Relaxed structures from a DFT study of interstitial H in amorphous In-Ga-Zn oxide (In:Ga:Zn = 4:2:3)

They can include metastable forms and reference structures, such as a clean host or a free molecule. Learned potentials proposed many of the starting structures, and made any amorphous part.

A periodic cell (Ga16HIn32O96Zn24, charge -1), relaxed in HSE06:
169
Lattice="12.9624 0 0 0 12.9624 0 0 0 12.9624" pbc="T T T"
Ga 0.798 9.015 0.027
O 2.332 10.016 0.246
In 1.126 5.599 0.296
Zn 2.627 1.564 0.687
Zn 4.654 4.528 0.731
Zn 5.083 11.678 0.717
Zn 1.528 11.789 0.682
O 9.461 12.3 0.673
O 12.617 11.952 0.793
O 9.734 5.146 0.921
Ga 9.537 1.137 0.993
O 12.896 4.077 1.147
O 7.619 7.619 1.112
O 3.147 12.569 1.204
In 6.168 1.78 1.274
In 9.735 7.315 1.333
O 4.021 7.449 1.307
O 12.447 9.047 1.259
In 7.499 9.655 1.394
In 10.979 10.748 1.36
O 11.188 1.681 1.464
O 6.292 3.77 1.508
Zn 5.896 6.853 1.504
O 0.921 1.699 1.716
Zn 3.455 9.29 1.726
O 5.285 10.034 1.857
O 3.995 2.104 1.992
Zn 11.223 4.769 1.981
O 1.132 6.456 2.132
O 9.559 9.389 2.104
O 5.731 12.897 2.165
O 8.193 1.322 2.272
In 12.517 0.262 2.556
O 4.05 4.776 2.644
O 11.146 6.739 2.731
Ga 0.299 3.125 2.975
In 3.016 6.585 2.974
In 12.93 7.959 3.015
Zn 7.494 12.609 3.03
In 3.774 0.051 3.087
O 6.363 6.11 3.239
O 2.189 8.8 3.155
O 11.03 11.909 3.162
Ga 6.109 4.292 3.295
O 7.555 10.717 3.255
Ga 3.456 3.098 3.522
O 11.763 4.029 3.659
O 1.767 3.825 3.905
In 5.654 10.244 4.036
O 12.874 1.649 4.132
Zn 8.58 1.998 4.095
O 7.695 3.73 4.125
Zn 9.158 9.748 4.071
O 0.865 11.936 4.071
O 3.845 11.263 4.302
O 12.208 9.291 4.424
Zn 1.925 10.313 4.372
O 3.118 1.347 4.484
O 5.079 3.208 4.483
Zn 11.215 5.744 4.454
Ga 6.664 7.195 4.636
O 5.189 8.297 4.611
O 8.253 8.114 4.733
O 7.327 0.529 4.832
O 2.86 6.375 5.001
In 11.843 11.337 5.011
O 12.904 6.584 5.062
In 1.312 0.574 5.461
Zn 11.571 2.088 5.525
In 1.28 5.081 5.521
In 5.727 1.643 5.637
O 9.714 10.896 5.606
O 9.647 2.233 5.681
O 9.876 5.608 5.805
O 6.335 10.941 5.91
In 8.181 4.315 5.987
In 3.547 8.039 5.981
Zn 8.015 11.938 5.955
O 1.802 9.257 6.11
O 12.193 0.18 6.194
O 6.938 6.152 6.19
In 12.856 8.343 6.227
Zn 4.156 11.42 6.338
O 12.504 3.638 6.557
In 8.928 7.366 6.584
O 2.317 12.087 6.835
O 4.828 0.304 6.889
O 6.902 2.716 7.039
O 12.364 10.371 6.964
O 1.854 1.832 7.053
O 10.875 7.952 7.082
Zn 10.961 4.583 7.225
O 4.267 9.608 7.189
O 1.857 4.71 7.482
Zn 6.355 9.852 7.535
In 10.342 9.998 7.546
O 4.301 6.776 7.557
O 8.367 9.256 7.596
In 8.917 1.883 7.699
Ga 0.875 3.153 7.813
O 9.167 3.972 7.792
Zn 3.157 0.698 7.886
In 1.23 10.741 7.934
O 7.973 12.877 7.851
Ga 6.256 6.444 7.969
Zn 11.771 12.906 8.068
O 0.28 7.734 8.291
Zn 5.995 12.779 8.405
O 8.192 6.582 8.494
O 10.672 1.467 8.604
O 5.703 4.792 8.722
In 3.509 5.193 8.678
O 6.152 8.169 8.698
Ga 6.351 3.071 8.836
Ga 11.497 7.328 8.845
O 10.455 11.615 8.764
O 11.042 5.521 8.948
In 4.119 8.567 9.037
O 5.783 11.015 9.104
Ga 8.816 12.086 9.31
O 0.207 12.17 9.277
O 5.578 1.492 9.355
Zn 8.989 5.035 9.422
O 0.333 2.602 9.451
O 2.225 9.667 9.482
In 8.26 8.473 9.589
O 10.404 8.706 9.588
O 3.084 0.225 9.746
O 7.943 2.705 9.756
O 3.284 3.544 9.844
O 3.106 6.865 10.033
Zn 11.404 2.23 10.132
In 1.152 7.791 10.203
In 1.198 0.873 10.343
O 8.268 10.632 10.319
Zn 12.012 5.156 10.643
O 12.168 7.151 10.715
O 8.772 0.102 10.896
In 6.198 10.238 11.028
In 4.588 0.902 11.065
O 4.33 9.08 11.157
In 2.968 10.796 11.171
Ga 7.898 1.688 11.272
Ga 2.247 3.818 11.259
O 0.831 4.989 11.277
O 8.515 5.2 11.273
O 7.135 8.338 11.265
In 12.345 11.704 11.339
O 12.162 0.876 11.403
Ga 11.117 8.749 11.364
O 12.912 9.555 11.394
O 11.148 3.627 11.547
O 1.472 12.124 11.681
O 4.733 11.797 11.765
O 1.582 2.254 12.044
O 10.615 10.637 11.991
Ga 8.89 11.505 12.022
Zn 7.436 6.641 12.071
In 3.868 7.102 12.091
O 6.391 1.299 12.233
O 1.672 7.508 12.325
H 3.919 1.917 12.353
Ga 9.52 4.163 12.384
O 9.966 7.865 12.386
O 5.599 6.043 12.631
O 8.93 2.389 12.659
O 3.052 4.859 12.663
O 7.236 10.934 12.793
In 12.554 2.324 12.94

A periodic cell (Ga16HIn32O96Zn24, charge +1), relaxed in r2SCAN:
169
Lattice="12.9624 0 0 0 12.9624 0 0 0 12.9624" pbc="T T T"
Ga 0.782 8.858 0.077
O 2.283 9.92 0.313
In 1.159 5.479 0.376
O 9.458 12.298 0.648
Zn 2.636 1.428 0.73
Zn 4.71 4.528 0.734
Zn 1.528 11.744 0.692
Zn 5.173 11.683 0.688
O 12.62 11.908 0.7
Ga 9.502 1.139 0.957
O 9.631 5.103 0.954
O 7.623 7.593 1.095
O 3.173 12.479 1.202
In 6.199 1.815 1.328
O 12.761 4.143 1.331
In 9.739 7.29 1.332
O 4.045 7.449 1.31
O 12.403 8.981 1.264
In 10.976 10.717 1.343
O 0.885 1.742 1.444
O 11.132 1.745 1.413
In 7.489 9.638 1.363
O 6.345 3.811 1.531
Zn 5.909 6.838 1.516
Zn 3.492 9.286 1.788
O 5.298 10.046 1.846
O 4.023 2.115 1.883
Zn 10.995 4.678 2.131
O 1.17 6.481 2.133
O 9.556 9.364 2.077
O 5.779 12.895 2.163
O 8.209 1.332 2.282
In 12.491 0.304 2.408
O 4.024 4.761 2.608
O 11.11 6.688 2.763
Ga 0.227 3.216 2.983
In 3.052 6.601 3.004
In 12.9 7.917 3.044
Zn 7.57 12.589 3.015
In 3.828 0.005 3.087
O 11.016 11.956 3.089
O 2.219 8.794 3.202
O 7.594 10.71 3.235
Ga 6.085 4.294 3.321
O 6.354 6.105 3.261
Ga 3.407 3.086 3.45
O 11.634 3.978 3.8
O 1.729 3.871 3.858
O 12.864 1.659 3.987
In 5.703 10.246 4.041
O 0.848 11.933 4.006
Zn 8.667 1.997 4.081
Zn 9.194 9.733 4.053
O 7.613 3.642 4.198
O 2.995 1.359 4.327
Zn 1.928 10.347 4.34
O 3.865 11.247 4.312
O 5.013 3.183 4.44
O 12.131 9.303 4.394
Zn 11.195 5.779 4.51
Ga 6.661 7.207 4.65
O 5.178 8.301 4.58
O 8.246 8.141 4.731
O 7.442 0.504 4.817
O 2.887 6.368 5.036
O 12.907 6.623 5.023
In 11.821 11.379 4.953
In 1.26 0.595 5.378
Zn 11.569 2.224 5.395
In 1.275 5.101 5.52
In 5.897 1.707 5.553
O 9.735 10.894 5.595
O 9.657 2.303 5.69
O 9.872 5.635 5.848
O 6.365 10.957 5.925
Zn 8.064 11.922 5.948
In 8.199 4.334 6.013
In 3.539 8.093 5.955
O 12.182 0.259 6.141
O 1.783 9.32 6.106
O 6.95 6.183 6.214
In 12.828 8.384 6.205
Zn 4.195 11.451 6.32
O 12.515 3.675 6.527
In 8.928 7.409 6.595
O 4.917 0.358 6.779
O 2.354 12.172 6.808
O 1.868 1.989 6.88
O 12.36 10.443 6.924
O 6.925 2.756 7.057
O 10.892 7.951 7.106
Zn 10.976 4.587 7.236
O 4.274 9.66 7.177
Zn 3.257 0.944 7.541
O 1.783 4.82 7.521
O 4.333 6.861 7.554
O 8.392 9.294 7.635
Zn 6.382 9.886 7.552
In 10.374 10.018 7.567
In 8.934 1.903 7.716
Ga 0.879 3.207 7.798
O 9.202 3.984 7.834
In 1.262 10.739 7.849
O 7.992 12.889 7.846
Ga 6.291 6.494 7.998
Zn 11.789 12.906 8.012
O 0.294 7.822 8.279
Zn 6.031 12.837 8.353
O 8.22 6.602 8.524
In 3.511 5.264 8.615
O 10.657 1.404 8.663
O 5.697 4.849 8.728
O 6.187 8.23 8.745
Ga 6.319 3.122 8.831
O 10.504 11.626 8.823
Ga 11.55 7.276 8.854
O 11.114 5.467 8.979
In 4.135 8.592 9.022
O 5.728 11.091 9.094
H 3.205 12.235 9.22
O 5.492 1.537 9.306
Ga 8.851 12.135 9.317
O 0.234 12.173 9.255
O 3.141 0.216 9.425
O 0.372 2.546 9.411
Zn 9.018 5.043 9.447
O 2.28 9.727 9.48
In 8.321 8.475 9.635
O 10.485 8.66 9.625
O 3.257 3.561 9.696
O 7.892 2.713 9.753
O 3.095 6.875 10.037
Zn 11.424 2.227 10.123
In 1.181 7.879 10.173
In 1.231 0.83 10.291
O 8.288 10.653 10.309
Zn 12.082 5.073 10.712
O 12.309 6.997 10.727
O 8.664 0.131 10.921
In 4.526 0.904 11.019
In 6.212 10.263 10.99
O 4.375 9.043 11.197
Ga 7.765 1.714 11.266
Ga 2.463 3.681 11.275
O 8.454 5.214 11.262
O 7.194 8.398 11.329
In 2.97 10.621 11.346
In 12.38 11.693 11.347
O 12.339 0.971 11.437
Ga 11.15 8.726 11.393
O 12.955 9.484 11.411
O 11.023 3.612 11.528
O 1.551 12.099 11.635
O 0.696 4.175 11.685
O 4.676 11.849 11.74
O 2.721 1.838 11.758
O 10.626 10.615 11.98
Ga 8.875 11.507 12.012
Zn 7.434 6.666 12.079
In 3.879 7.065 12.103
O 6.156 1.494 12.206
O 1.651 7.361 12.329
Ga 9.401 4.158 12.394
O 10.024 7.755 12.355
O 3.102 4.823 12.627
O 5.62 6.022 12.628
O 8.779 2.386 12.677
O 7.181 10.992 12.792
In 12.456 2.533 12.906

A periodic cell (Ga16HIn32O96Zn24, charge +1), relaxed in HSE06:
169
Lattice="12.9624 0 0 0 12.9624 0 0 0 12.9624" pbc="T T T"
Ga 0.787 8.853 0.073
O 2.292 9.912 0.296
In 1.166 5.473 0.382
O 9.461 12.299 0.638
Zn 2.626 1.424 0.73
Zn 1.532 11.728 0.685
Zn 5.164 11.684 0.692
O 12.621 11.905 0.698
Zn 4.689 4.528 0.757
O 9.638 5.114 0.943
Ga 9.486 1.139 0.951
O 7.619 7.618 1.095
O 3.167 12.48 1.213
In 6.182 1.825 1.324
O 12.782 4.132 1.338
In 9.724 7.297 1.332
O 4.043 7.441 1.312
O 12.432 9.003 1.279
In 10.983 10.716 1.337
O 0.867 1.717 1.422
O 11.12 1.74 1.395
In 7.489 9.652 1.37
Zn 5.917 6.837 1.519
O 6.33 3.808 1.552
Zn 3.5 9.28 1.781
O 4.013 2.143 1.857
O 5.303 10.051 1.853
Zn 11.022 4.713 2.109
O 1.164 6.486 2.129
O 9.552 9.379 2.069
O 5.756 12.916 2.16
O 8.195 1.334 2.273
In 12.47 0.319 2.388
O 4.015 4.772 2.632
O 11.098 6.708 2.763
Ga 0.208 3.225 3.008
In 3.039 6.612 2.999
In 12.894 7.916 3.039
Zn 7.535 12.603 3.021
O 11.049 11.939 3.08
In 3.82 12.955 3.088
O 2.233 8.791 3.196
O 7.577 10.715 3.234
Ga 6.077 4.295 3.336
O 6.348 6.105 3.272
Ga 3.401 3.08 3.442
O 11.621 3.99 3.788
O 1.722 3.865 3.87
O 12.845 1.653 3.976
O 0.854 11.923 4.024
Zn 8.648 2.009 4.086
Zn 9.171 9.734 4.051
In 5.702 10.242 4.05
O 7.598 3.651 4.228
O 2.967 1.349 4.287
O 3.88 11.249 4.31
O 5.01 3.15 4.428
O 12.185 9.298 4.404
Zn 1.919 10.325 4.353
Zn 11.198 5.779 4.512
O 5.199 8.309 4.608
Ga 6.669 7.2 4.66
O 8.254 8.128 4.743
O 7.429 0.513 4.817
In 11.84 11.37 4.944
O 2.887 6.392 5.026
O 12.912 6.614 5.038
In 1.254 0.587 5.362
Zn 11.568 2.192 5.425
In 1.299 5.116 5.514
In 5.906 1.716 5.572
O 9.744 10.897 5.577
O 9.65 2.29 5.703
O 9.869 5.636 5.855
O 6.371 10.955 5.922
In 8.205 4.337 6.027
In 3.553 8.093 5.965
Zn 8.063 11.934 5.954
O 12.188 0.244 6.137
O 1.795 9.302 6.121
O 6.952 6.177 6.219
In 12.841 8.378 6.212
Zn 4.193 11.448 6.32
O 12.504 3.66 6.54
In 8.937 7.404 6.6
O 4.915 0.367 6.773
O 2.348 12.156 6.813
O 1.86 1.964 6.86
O 12.37 10.435 6.92
O 6.922 2.76 7.066
O 10.896 7.96 7.106
Zn 10.975 4.588 7.244
O 4.274 9.656 7.189
Zn 3.242 0.919 7.538
O 1.809 4.791 7.492
In 10.374 10.018 7.529
O 4.321 6.862 7.56
O 8.402 9.289 7.625
Zn 6.377 9.89 7.556
In 8.934 1.911 7.729
Ga 0.886 3.191 7.776
O 9.194 3.983 7.839
In 1.257 10.738 7.855
O 7.989 12.904 7.85
Ga 6.29 6.491 7.996
Zn 11.78 12.902 8.016
O 0.297 7.825 8.28
Zn 6.028 12.847 8.354
O 8.218 6.614 8.515
In 3.503 5.277 8.618
O 10.646 1.4 8.675
O 5.689 4.85 8.722
O 6.181 8.224 8.733
Ga 6.309 3.122 8.835
O 10.476 11.617 8.771
Ga 11.557 7.285 8.859
O 11.109 5.481 8.981
In 4.14 8.592 9.025
O 5.747 11.095 9.107
H 3.189 12.235 9.232
O 5.476 1.542 9.317
Ga 8.847 12.133 9.312
O 0.227 12.167 9.268
O 3.136 0.212 9.43
O 0.397 2.527 9.396
Zn 9.03 5.07 9.442
O 2.284 9.732 9.483
In 8.33 8.486 9.61
O 10.483 8.65 9.633
O 3.252 3.604 9.711
O 7.872 2.703 9.754
O 3.091 6.893 10.039
Zn 11.451 2.216 10.123
In 1.184 7.888 10.169
In 1.235 0.82 10.293
O 8.296 10.655 10.308
Zn 12.083 5.081 10.719
O 12.332 6.998 10.711
O 8.65 0.126 10.914
In 4.527 0.897 11.024
In 6.226 10.251 10.985
O 4.383 9.043 11.191
Ga 7.761 1.711 11.267
Ga 2.457 3.679 11.285
O 8.458 5.214 11.26
O 7.211 8.39 11.295
In 2.981 10.616 11.342
O 12.364 0.973 11.444
Ga 11.153 8.748 11.388
O 12.96 9.482 11.416
In 12.401 11.698 11.367
O 11.03 3.613 11.531
O 1.563 12.088 11.628
O 2.732 1.836 11.749
O 0.696 4.17 11.7
O 4.674 11.847 11.739
O 10.641 10.634 11.966
Ga 8.879 11.51 12.004
Zn 7.401 6.655 12.053
In 3.869 7.067 12.107
O 6.153 1.49 12.21
O 1.651 7.354 12.334
Ga 9.405 4.16 12.39
O 10.087 7.763 12.385
O 3.09 4.823 12.636
O 5.6 6.027 12.632
O 8.78 2.389 12.666
O 7.192 10.971 12.782
In 12.452 2.534 12.911

A periodic cell (Ga16HIn32O96Zn24, charge +1), relaxed in r2SCAN:
169
Lattice="12.9624 0 0 0 12.9624 0 0 0 12.9624" pbc="T T T"
Ga 0.821 8.951 0.041
O 2.362 9.962 0.224
In 1.07 5.571 0.445
O 9.483 12.292 0.624
Zn 4.634 4.572 0.74
Zn 1.53 11.716 0.703
O 12.62 11.923 0.716
Zn 2.602 1.419 0.758
Ga 9.446 1.124 0.943
Zn 5.082 11.562 0.856
O 9.609 5.038 0.95
O 7.626 7.556 1.089
In 6.114 1.771 1.215
In 9.738 7.239 1.322
O 4.009 7.449 1.308
O 12.46 9.02 1.259
In 10.989 10.711 1.349
O 3.157 12.47 1.25
O 11.065 1.763 1.418
O 6.299 3.773 1.423
O 12.748 4.137 1.365
In 7.538 9.602 1.395
O 0.847 1.747 1.476
Zn 5.876 6.872 1.494
Zn 3.455 9.279 1.764
O 3.998 2.085 1.91
O 5.321 9.94 1.895
O 9.591 9.332 2.091
O 5.747 12.882 2.145
O 8.13 1.31 2.241
Zn 10.941 4.591 2.164
O 1.146 6.467 2.235
In 12.47 0.319 2.421
O 3.952 4.768 2.573
O 11.122 6.657 2.744
Ga 0.27 3.219 3.006
In 3.054 6.611 3.035
In 12.887 7.942 3.043
Zn 7.518 12.586 3.015
In 3.808 0.031 3.127
O 11.025 11.948 3.099
Ga 6.278 4.255 3.224
O 6.312 6.085 3.219
O 2.219 8.807 3.201
O 7.606 10.708 3.239
Ga 3.485 3.131 3.467
O 11.656 3.95 3.827
O 1.766 3.825 3.932
O 12.913 1.652 4.009
O 7.885 3.78 3.997
O 0.892 11.952 4.004
Zn 8.611 1.97 4.063
Zn 9.214 9.737 4.064
In 5.723 10.209 4.064
O 5.185 3.175 4.332
O 3.892 11.239 4.305
O 12.123 9.305 4.407
Zn 1.95 10.354 4.357
O 3.155 1.402 4.465
Zn 11.238 5.769 4.499
Ga 6.671 7.168 4.616
O 5.186 8.265 4.59
O 8.252 8.12 4.691
O 7.373 0.517 4.806
In 11.843 11.386 4.964
O 2.905 6.352 5.068
O 12.93 6.608 5.052
In 1.306 0.599 5.404
Zn 11.594 2.218 5.386
In 5.745 1.627 5.579
O 9.677 2.252 5.647
In 1.299 5.092 5.569
O 9.738 10.91 5.593
In 8.268 4.306 5.926
O 9.929 5.625 5.856
O 6.391 10.933 5.924
Zn 8.057 11.945 5.935
In 3.551 8.086 5.97
O 12.203 0.242 6.132
O 1.798 9.303 6.106
O 6.985 6.157 6.174
In 12.845 8.379 6.21
Zn 4.195 11.413 6.319
O 12.566 3.682 6.556
In 8.954 7.399 6.555
O 4.856 0.275 6.833
O 2.33 12.1 6.767
O 6.981 2.764 6.881
O 12.368 10.43 6.942
O 1.862 1.839 7.027
O 10.902 7.961 7.095
O 4.301 9.649 7.193
Zn 10.989 4.556 7.256
O 1.912 4.702 7.548
O 4.356 6.854 7.559
O 8.411 9.272 7.616
Zn 6.413 9.891 7.565
In 10.376 10.033 7.567
In 9.011 1.849 7.669
Zn 3.17 0.672 7.784
Ga 0.898 3.147 7.824
O 9.185 3.954 7.803
O 7.96 12.908 7.833
Ga 6.325 6.51 7.949
In 1.26 10.74 7.878
Zn 11.805 12.913 8.007
O 0.313 7.75 8.263
Zn 5.964 12.836 8.418
O 10.833 1.562 8.537
O 8.243 6.581 8.486
Ga 6.497 3.186 8.645
In 3.586 5.246 8.639
O 5.753 4.858 8.675
O 6.209 8.224 8.735
Ga 11.547 7.281 8.832
O 10.435 11.7 8.766
O 11.071 5.477 8.987
In 4.149 8.572 9.023
O 5.527 1.692 9.068
O 5.853 11.082 9.147
Ga 8.744 12.055 9.292
O 0.213 12.169 9.276
Zn 9.022 5.024 9.425
O 0.491 2.657 9.531
O 2.261 9.692 9.451
In 8.358 8.423 9.61
O 10.505 8.682 9.606
O 3.186 0.266 9.679
O 7.946 2.66 9.699
O 3.428 3.661 9.981
O 3.088 6.852 10.037
Zn 11.481 2.26 10.115
In 1.173 7.88 10.171
In 1.258 0.816 10.307
O 8.341 10.56 10.315
In 4.281 1.784 10.659
O 12.276 7.04 10.716
Zn 11.941 5.133 10.761
O 8.556 0.063 10.895
In 6.275 10.138 11.011
In 2.994 10.798 11.147
Ga 7.667 1.655 11.194
O 8.42 5.155 11.241
O 4.346 9.102 11.152
Ga 2.254 3.823 11.349
O 7.212 8.285 11.291
O 12.331 0.992 11.439
Ga 11.171 8.715 11.383
O -0.001 9.517 11.383
In 12.371 11.716 11.367
O 10.963 3.582 11.543
O 0.547 4.354 11.723
O 1.528 12.119 11.685
H 5.204 12.587 11.695
O 2.521 2.021 11.873
O 4.821 11.711 11.888
O 5.95 1.44 12.018
O 10.643 10.599 11.984
Ga 8.898 11.462 12.007
Zn 7.391 6.579 12.072
In 3.823 7.096 12.109
O 1.618 7.401 12.335
Ga 9.329 4.086 12.395
O 10.061 7.732 12.359
O 8.64 2.325 12.647
O 5.562 6.027 12.617
O 2.997 4.924 12.674
O 7.254 10.894 12.791
In 12.418 2.539 12.932

A periodic cell (Ga16HIn32O96Zn24, charge +1), relaxed in HSE06:
169
Lattice="12.9624 0 0 0 12.9624 0 0 0 12.9624" pbc="T T T"
Ga 0.816 8.93 0.044
O 2.358 9.938 0.234
In 1.07 5.566 0.444
O 9.481 12.293 0.609
Zn 1.534 11.702 0.698
O 12.623 11.922 0.71
Zn 2.59 1.419 0.763
Zn 4.624 4.565 0.769
Ga 9.433 1.124 0.928
O 9.618 5.058 0.934
Zn 5.065 11.571 0.86
O 7.626 7.586 1.09
In 6.097 1.785 1.213
In 9.726 7.255 1.324
O 4.009 7.424 1.319
O 12.481 9.04 1.28
In 10.994 10.711 1.335
O 3.15 12.469 1.26
O 11.057 1.75 1.394
O 12.762 4.13 1.357
In 7.535 9.621 1.396
O 0.827 1.737 1.467
O 6.282 3.768 1.462
Zn 5.892 6.866 1.502
Zn 3.466 9.256 1.777
O 3.987 2.108 1.893
O 5.319 9.949 1.9
Zn 10.971 4.639 2.137
O 9.585 9.353 2.08
O 5.729 12.904 2.141
O 8.124 1.312 2.226
O 1.147 6.482 2.217
In 12.443 0.329 2.402
O 3.995 4.764 2.637
O 11.115 6.679 2.743
Ga 0.248 3.217 3.013
In 3.042 6.599 3.037
In 12.889 7.942 3.044
Zn 7.495 12.599 3.013
In 3.802 0.021 3.127
O 11.05 11.927 3.087
O 6.324 6.09 3.234
O 2.235 8.793 3.214
O 7.586 10.713 3.234
Ga 6.183 4.261 3.261
Ga 3.45 3.1 3.474
O 11.643 3.962 3.806
O 1.746 3.844 3.917
O 12.88 1.645 3.994
O 0.88 11.927 4.029
Zn 8.596 1.992 4.053
O 7.786 3.759 4.051
Zn 9.193 9.738 4.056
In 5.72 10.211 4.072
O 3.903 11.244 4.306
O 3.05 1.38 4.389
O 5.131 3.126 4.368
O 12.172 9.293 4.422
Zn 1.944 10.333 4.375
Zn 11.25 5.771 4.5
Ga 6.681 7.171 4.627
O 5.209 8.279 4.621
O 8.263 8.115 4.705
O 7.388 0.516 4.804
In 11.855 11.371 4.953
O 2.904 6.368 5.064
O 12.94 6.599 5.071
In 1.278 0.578 5.391
Zn 11.588 2.207 5.399
In 5.808 1.639 5.605
O 9.668 2.265 5.646
In 1.318 5.096 5.569
O 9.751 10.904 5.578
In 8.275 4.316 5.932
O 9.924 5.633 5.851
O 6.395 10.935 5.923
Zn 8.064 11.944 5.943
In 3.563 8.086 5.977
O 12.193 0.225 6.126
O 1.812 9.285 6.127
O 6.989 6.161 6.182
In 12.862 8.371 6.221
Zn 4.19 11.418 6.324
O 12.56 3.684 6.559
In 8.962 7.399 6.56
O 4.859 0.298 6.814
O 2.325 12.094 6.78
O 7 2.776 6.902
O 12.383 10.42 6.946
O 1.843 1.838 6.979
O 10.907 7.965 7.096
O 4.299 9.647 7.208
Zn 10.991 4.573 7.256
O 1.937 4.679 7.531
In 10.383 10.03 7.536
O 4.344 6.854 7.569
O 8.422 9.271 7.608
Zn 6.405 9.897 7.569
Zn 3.163 0.697 7.75
In 9.018 1.866 7.672
Ga 0.9 3.137 7.803
O 9.189 3.961 7.8
O 7.966 12.927 7.831
Ga 6.326 6.511 7.948
In 1.262 10.742 7.888
Zn 11.796 12.902 8.009
O 0.315 7.739 8.265
Zn 5.966 12.85 8.411
O 8.244 6.595 8.48
O 10.812 1.541 8.555
In 3.583 5.247 8.642
Ga 6.505 3.196 8.658
O 5.749 4.862 8.668
O 6.203 8.222 8.724
O 10.412 11.685 8.724
Ga 11.552 7.288 8.836
O 11.075 5.489 8.989
In 4.15 8.559 9.023
O 5.544 1.704 9.082
O 5.88 11.094 9.157
Ga 8.742 12.059 9.284
O 0.21 12.163 9.29
Zn 9.033 5.044 9.419
O 0.502 2.636 9.507
O 2.261 9.679 9.458
O 3.181 0.345 9.649
In 8.368 8.438 9.587
O 10.504 8.673 9.612
O 7.946 2.674 9.707
O 3.445 3.694 10.008
O 3.085 6.848 10.043
Zn 11.509 2.246 10.114
In 1.177 7.869 10.165
In 1.271 0.809 10.307
O 8.35 10.565 10.309
In 4.286 1.809 10.653
O 12.292 7.045 10.707
Zn 11.956 5.136 10.759
O 8.538 0.063 10.886
In 6.286 10.127 11
O 4.357 9.072 11.148
Ga 7.662 1.662 11.193
O 8.433 5.162 11.24
In 2.979 10.722 11.187
O 7.231 8.283 11.258
O 12.366 0.992 11.446
Ga 2.266 3.822 11.37
Ga 11.18 8.732 11.376
O 0.01 9.512 11.394
In 12.398 11.718 11.38
O 10.978 3.582 11.545
O 0.562 4.357 11.723
O 1.554 12.097 11.67
H 5.151 12.54 11.655
O 2.536 2.026 11.874
O 4.802 11.668 11.884
O 5.946 1.468 12.021
Zn 7.367 6.575 12.048
O 10.661 10.621 11.968
Ga 8.901 11.466 11.994
In 3.817 7.078 12.118
O 1.62 7.39 12.335
Ga 9.341 4.093 12.389
O 10.121 7.75 12.392
O 8.649 2.332 12.633
O 5.553 6.027 12.625
O 2.991 4.921 12.704
O 7.264 10.875 12.774
In 12.414 2.535 12.933
